Relaxed structures: I41/amd Sn(100) on P6/mmm MgB2(10-11)

3 cells of Sn(100) on 4 of MgB2(10-11), with [001] along [1-210]; the film is strained by +0.2% and −3.7% in the plane and +1.4% along its normal. The learned potential PET-MAD placed the film on the substrate, for up to three pairs of terminations. DFT then relaxed up to 6 Å on each side of the interface, with the rest of the substrate held and the rest of the film rigid, and the same atoms of each slab alone.

The interface (B48Mg24Sn24), relaxed in r2SCAN+rVV10:
96
Lattice="3.0675 0 0 0 17.5487 0 0 0 35.84" pbc="T T F"
B 0.001 2.808 6.904
B 1.535 7.195 6.904
B 0.001 11.582 6.904
B 1.535 15.969 6.904
Mg 1.53 0.82 7.034
Mg 3.063 5.207 7.034
Mg 1.53 9.594 7.034
Mg 3.063 13.981 7.034
B 1.534 3.257 7.245
B 0 7.644 7.245
B 1.534 12.032 7.245
B 0 16.419 7.245
B 1.534 4.335 8.818
B 0 8.723 8.818
B 1.534 13.11 8.818
B 0 17.497 8.818
Mg 3.066 2.359 9.258
Mg 1.532 6.747 9.258
Mg 3.066 11.134 9.258
Mg 1.532 15.521 9.258
B 1.534 0.418 9.499
B 0 4.805 9.499
B 1.534 9.193 9.499
B 0 13.58 9.499
B 1.534 1.482 10.929
B 0 5.869 10.929
B 1.534 10.256 10.929
B 0 14.643 10.929
Mg 1.532 3.953 11.295
Mg 3.066 8.34 11.295
Mg 1.532 12.728 11.295
Mg 3.066 17.115 11.295
B 0 2.023 11.623
B 1.534 6.41 11.623
B 0 10.797 11.623
B 1.534 15.185 11.623
B 0 3.096 13.033
B 1.534 7.483 13.033
B 0 11.87 13.033
B 1.534 16.257 13.033
Mg 1.532 1.164 13.388
Mg 3.062 5.553 13.375
Mg 1.534 9.939 13.387
Mg 0.005 14.327 13.376
B 1.529 3.61 13.723
B 3.067 8.021 13.737
B 1.538 12.385 13.723
B 3.067 16.794 13.739
B 0.001 0.333 15.181
B 1.515 4.691 15.163
B 3.064 9.108 15.179
B 1.551 13.464 15.166
Mg 1.519 7.168 15.445
Mg 1.547 15.942 15.447
Mg 3.06 2.771 15.475
Mg 0.006 11.546 15.475
B 3.045 5.202 15.81
B 0.021 13.976 15.813
B 1.531 0.841 15.867
B 1.533 9.616 15.865
B 3.029 6.3 17.27
B 0.037 15.074 17.273
B 1.526 1.924 17.378
B 1.535 10.697 17.377
Mg 1.501 4.367 17.62
Mg 3.051 8.7 17.604
Mg 1.564 13.14 17.625
Mg 0.013 17.477 17.608
B 1.491 6.739 17.832
B 1.575 15.513 17.834
B 3.058 2.3 17.964
B 0.003 11.067 17.965
Sn 1.375 7.1 20.158
Sn 1.686 15.872 20.16
Sn 2.96 4.072 20.273
Sn 0.109 12.858 20.291
Sn 0.117 1.156 20.422
Sn 2.938 9.938 20.407
Sn 2.057 4.032 23.182
Sn 1.434 6.987 23.175
Sn 1.082 12.799 23.19
Sn 1.642 15.76 23.177
Sn 1.113 1.144 23.273
Sn 2.026 9.913 23.274
Sn 0.328 1.149 26.199
Sn 2.864 4.072 26.205
Sn 0.328 6.998 26.199
Sn 2.864 9.922 26.205
Sn 0.328 12.848 26.199
Sn 2.864 15.772 26.205
Sn 1.771 4.076 29.039
Sn 1.771 9.925 29.039
Sn 1.771 15.775 29.039
Sn 1.24 1.152 29.076
Sn 1.24 7.002 29.076
Sn 1.24 12.851 29.076

The strained slab of I41/amd Sn(100) alone (Sn24), relaxed in r2SCAN+rVV10:
24
Lattice="3.0675 0 0 0 17.5487 0 0 0 22.4" pbc="T T F"
Sn 0.07 1.16 6.912
Sn 3.034 4.084 6.913
Sn 0.071 7.009 6.911
Sn 3.033 9.934 6.912
Sn 0.07 12.858 6.912
Sn 3.033 15.783 6.91
Sn 1.297 1.159 9.667
Sn 1.749 4.084 9.66
Sn 1.298 7.008 9.667
Sn 1.749 9.933 9.659
Sn 1.297 12.858 9.667
Sn 1.751 15.783 9.659
Sn 0.282 1.159 12.648
Sn 0.282 7.008 12.648
Sn 0.282 12.858 12.648
Sn 2.818 4.082 12.654
Sn 2.818 9.932 12.654
Sn 2.818 15.781 12.654
Sn 1.194 1.162 15.526
Sn 1.725 4.086 15.489
Sn 1.194 7.012 15.526
Sn 1.725 9.935 15.489
Sn 1.194 12.861 15.526
Sn 1.725 15.785 15.489
